Relaxed structures: In0.4375Ga0.5625As/In0.25Ga0.75As0.75Sb0.25 on In0.5Al0.5As(001)

Each layer is strained to the substrate's lattice, and an alloy is one quasirandom cell.

Bulk In0.25Ga0.75As0.75Sb0.25, strained in its (001) plane (12 As, 12 Ga, 4 In and 4 Sb atoms), relaxed in r2SCAN+rVV10:
32
Lattice="8.3099 0 0 0 8.3099 0 0 0 11.7473" pbc="T T T"
Ga 4.24 0.033 0.672
Ga 8.219 0.04 0.718
Ga 4.174 4.123 0.756
Ga 8.286 4.129 0.79
As 2.094 4.144 2.143
As 6.211 4.14 2.143
Sb 2.117 0.013 2.164
As 6.185 0.015 2.155
Ga 6.142 2.105 3.519
Ga 6.148 6.202 3.528
Ga 2.171 2.182 3.614
Ga 2.166 6.13 3.623
Sb 8.28 2.05 5.009
As 4.186 2.195 5.004
As 4.187 6.096 5.046
Sb 8.279 6.277 5.072
In 4.233 0.016 6.462
Ga 8.204 0.047 6.636
Ga 4.183 4.108 6.572
In 0 4.126 6.779
Sb 2.019 0.077 8.114
As 6.27 0.101 8.12
As 2.228 4.057 8.138
As 6.098 4.061 8.128
Ga 6.214 2.099 9.593
In 6.218 6.223 9.584
Ga 2.104 2.148 9.686
In 2.094 6.145 9.701
As 4.189 2.092 11.044
As 8.283 2.125 11.036
As 4.196 6.217 11.206
As 8.272 6.205 11.204

A superlattice of the two layers (41 As, 34 Ga, 14 In and 7 Sb atoms), relaxed in r2SCAN:
96
Lattice="8.3099 0 0 0 8.3099 0 0 0 35.0376" pbc="T T T"
Ga 4.204 4.185 0.638
Ga 4.176 8.286 0.656
In 8.301 8.286 0.82
In 8.264 4.185 0.859
As 2.235 4.247 2.132
As 6.102 0.002 2.246
As 2.218 8.22 2.176
As 6.069 4.161 2.256
In 2.153 2.1 3.64
Ga 6.143 2.092 3.631
Ga 2.165 6.212 3.6
Ga 6.156 6.227 3.619
As 0.004 6.153 4.887
As 8.196 2.173 5
As 4.159 6.237 5.076
As 4.262 2.074 5.193
Ga 8.265 4.2 6.418
In 8.274 8.281 6.447
Ga 4.184 4.193 6.479
Ga 4.191 8.274 6.492
As 2.072 4.16 7.765
As 2.179 0.006 7.861
As 6.221 4.264 7.885
As 6.131 8.21 7.979
In 2.146 2.107 9.404
In 6.177 2.106 9.414
In 2.134 6.212 9.399
Ga 6.177 6.214 9.404
As 8.206 6.233 10.759
As 0.01 2.076 10.881
As 4.261 6.21 10.979
As 4.159 2.093 11.101
Ga 4.189 4.189 12.44
In 8.283 4.195 12.377
Ga 4.198 8.27 12.417
In 8.27 8.268 12.385
As 2.156 4.267 13.833
As 2.163 8.19 13.812
As 6.16 4.153 13.914
As 6.148 8.307 13.94
In 2.09 2.065 15.27
Ga 6.199 2.096 15.299
Ga 2.102 6.236 15.301
Ga 6.206 6.21 15.29
As 8.205 2.074 16.743
As 4.167 6.212 16.682
As 8.293 6.23 16.664
As 4.243 2.093 16.763
Ga 4.253 8.283 18.024
Ga 4.16 4.177 18.106
Ga 8.288 4.174 18.099
Ga 8.195 8.285 18.093
As 2.081 4.168 19.489
As 6.214 4.184 19.479
Sb 2.116 8.293 19.508
As 6.175 8.275 19.534
Ga 6.141 2.111 20.84
Ga 2.167 2.177 20.938
Ga 6.145 6.19 20.928
Ga 2.16 6.128 21.001
Sb 8.277 2.051 22.346
As 4.183 2.196 22.342
As 4.177 6.092 22.428
Sb 8.28 6.273 22.455
In 4.224 0.024 23.83
Ga 4.179 4.099 23.94
Ga 8.199 0.056 23.996
In 0.002 4.112 24.145
Sb 2.007 0.079 25.489
As 6.271 0.101 25.489
As 2.224 4.053 25.512
As 6.1 4.058 25.497
Ga 6.217 2.098 26.966
In 6.226 6.221 26.964
Ga 2.097 2.149 27.064
In 2.089 6.141 27.084
As 4.189 2.089 28.403
As 8.28 2.13 28.428
As 4.199 6.219 28.583
As 8.272 6.191 28.612
Ga 4.235 0.045 29.794
Ga 8.222 0.046 29.856
Ga 4.186 4.111 29.868
Ga 8.283 4.115 29.973
Sb 2.123 0.03 31.301
As 6.178 0.037 31.276
As 2.146 4.126 31.29
As 6.172 4.12 31.32
Ga 6.113 6.238 32.637
Ga 6.109 2.074 32.726
Ga 2.223 6.135 32.735
Ga 2.227 2.177 32.797
Sb 8.306 2.1 34.142
Sb 8.29 6.213 34.067
As 4.203 6.228 34.225
As 4.185 2.089 34.297
